Relaxed surfaces of SnZn3F6O2 (P2/m)

Miller indices refer to the conventional cell with roughly a = 9.4 Å, b = 3.1 Å, c = 4.7 Å, beta = 90.3°. A slab's termination, or an adsorbate's site, needn't be the most stable one. Unless it was free, the lattice is the bulk crystal's, which may come from another functional.

A (100) slab (12 F, 4 O, 2 Sn and 6 Zn atoms), relaxed in r2SCAN+rVV10 with the first 13 atoms held:
24
Lattice="3.1315 0 0 0 4.7168 0 0 0 32.739" pbc="T T F"
O 1.566 1.32 11.894
Sn 0 0.406 12.808
O 1.566 4.21 13.722
F 0 1.859 14.304
Zn 1.566 2.97 15.203
F 0 3.815 16.187
F 1.566 1.489 16.552
Zn 0 0.609 17.514
F 1.566 4.446 18.476
F 0 2.12 18.841
Zn 1.566 2.966 19.825
F 0 4.076 20.724
O 1.566 1.726 21.306
F 1.566 0.746 7.047
Zn 0 0.244 8.057
F 1.566 3.931 8.986
F 0 1.673 9.441
Zn 1.566 2.554 10.412
F 0 3.678 11.302
Sn 0 0.812 22.22
O 1.566 4.589 23.114
F 0 2.176 23.776
Zn 1.566 3.436 24.648
F 0 3.786 25.7

A (201) slab (24 F, 8 O, 4 Sn and 12 Zn atoms), relaxed in r2SCAN+rVV10:
48
Lattice="3.1315 0 0 0 13.0414 0 0 0 27.2826" pbc="T T F"
F 0 9.943 7.103
F 0 3.135 7.2
Zn 1.566 9.769 8.203
Zn 1.566 3.271 8.33
F 1.566 1.197 8.447
O 1.566 5.268 8.416
O 1.566 7.806 8.43
F 1.566 11.797 8.523
Sn 0 6.522 8.638
Zn 0 0.006 8.7
F 0 3.225 9.833
F 0 9.822 9.789
F 0 0.107 10.655
F 0 6.476 10.653
Zn 0 3.285 11.788
Sn 0 9.787 11.842
F 1.566 4.614 11.9
O 1.566 8.485 11.876
O 1.566 11.08 11.919
F 1.566 1.981 11.971
Zn 1.566 13.017 11.96
Zn 1.566 6.584 12.188
F 0 0.084 13.337
F 0 6.455 13.428
F 0 3.359 13.855
F 0 9.729 13.946
Zn 1.566 3.23 15.094
F 1.566 7.832 15.311
Zn 1.566 9.838 15.323
Sn 0 0.026 15.44
O 1.566 1.328 15.407
F 1.566 5.199 15.383
O 1.566 11.775 15.364
Zn 0 6.528 15.495
F 0 3.338 16.63
F 0 9.706 16.628
F 0 6.589 17.45
F 0 13.033 17.494
Sn 0 3.292 18.644
Zn 0 9.807 18.582
F 1.566 8.616 18.836
F 1.566 11.058 18.76
O 1.566 2.007 18.853
O 1.566 4.546 18.867
Zn 1.566 6.543 18.953
Zn 1.566 0.045 19.08
F 0 6.678 20.082
F 0 12.912 20.18

A (20-1) slab (24 F, 8 O, 4 Sn and 12 Zn atoms), relaxed in r2SCAN+rVV10:
48
Lattice="3.1315 0 0 0 13.6164 0 0 0 26.668" pbc="T T F"
O 1.566 0.068 6.973
F 1.566 6.752 7.137
Sn 0 0.01 8.179
F 0 8.932 8.234
F 0 11.443 8.192
F 0 2.226 8.312
Zn 0 6.834 8.252
F 0 4.703 8.382
Zn 1.566 3.5 8.607
Zn 1.566 10.143 8.587
O 1.566 0.006 9.567
F 1.566 6.83 9.689
F 1.566 3.355 10.54
O 1.566 10.243 10.487
Zn 1.566 0.109 11.469
F 0 5.383 11.614
F 0 8.144 11.632
Zn 1.566 6.7 11.657
F 0 12.297 11.733
F 0 1.394 11.756
Sn 0 10.223 11.785
Zn 0 3.389 11.899
F 1.566 3.416 13.15
O 1.566 10.203 13.069
F 1.566 13.591 13.518
O 1.566 6.804 13.599
Zn 0 0.001 14.769
F 0 1.997 14.912
F 0 4.71 14.935
Sn 0 6.784 14.883
F 0 8.864 15.036
Zn 1.566 10.307 15.011
F 0 11.625 15.054
Zn 1.566 3.281 15.199
F 1.566 0.035 16.128
O 1.566 6.765 16.181
F 1.566 10.177 16.979
O 1.566 3.385 17.101
Zn 1.566 6.864 18.081
Zn 1.566 13.507 18.06
F 0 12.304 18.286
F 0 1.164 18.356
F 0 8.075 18.434
Zn 0 10.173 18.416
Sn 0 3.381 18.489
F 0 5.564 18.476
F 1.566 10.255 19.531
O 1.566 3.323 19.695

A (100) slab (18 F, 6 O, 3 Sn and 9 Zn atoms), relaxed in r2SCAN+rVV10 with the first 14 atoms held:
36
Lattice="3.1315 0 0 0 4.7168 0 0 0 42.151" pbc="T T F"
F 0 3.815 16.187
F 1.566 1.489 16.552
Zn 0 0.609 17.514
F 1.566 4.446 18.476
F 0 2.12 18.841
Zn 1.566 2.966 19.825
F 0 4.076 20.724
O 1.566 1.726 21.306
Sn 0 0.812 22.22
O 1.566 4.616 23.134
F 0 2.265 23.716
Zn 1.566 3.376 24.615
F 0 4.222 25.599
F 1.566 1.895 25.964
F 1.566 0.763 7.059
Zn 0 0.245 8.061
F 1.566 3.915 8.973
F 0 1.659 9.46
Zn 1.566 2.556 10.415
F 0 3.693 11.288
O 1.566 1.334 11.908
Sn 0 0.407 12.808
O 1.566 4.201 13.714
F 0 1.853 14.311
Zn 1.566 2.969 15.202
Zn 0 1.015 26.926
F 1.566 0.129 27.882
F 0 2.518 28.264
Zn 1.566 3.373 29.242
F 0 4.497 30.121
O 1.566 2.147 30.737
Sn 0 1.217 31.635
O 1.566 0.266 32.518
F 0 2.566 33.207
Zn 1.566 3.839 34.06
F 0 4.2 35.108
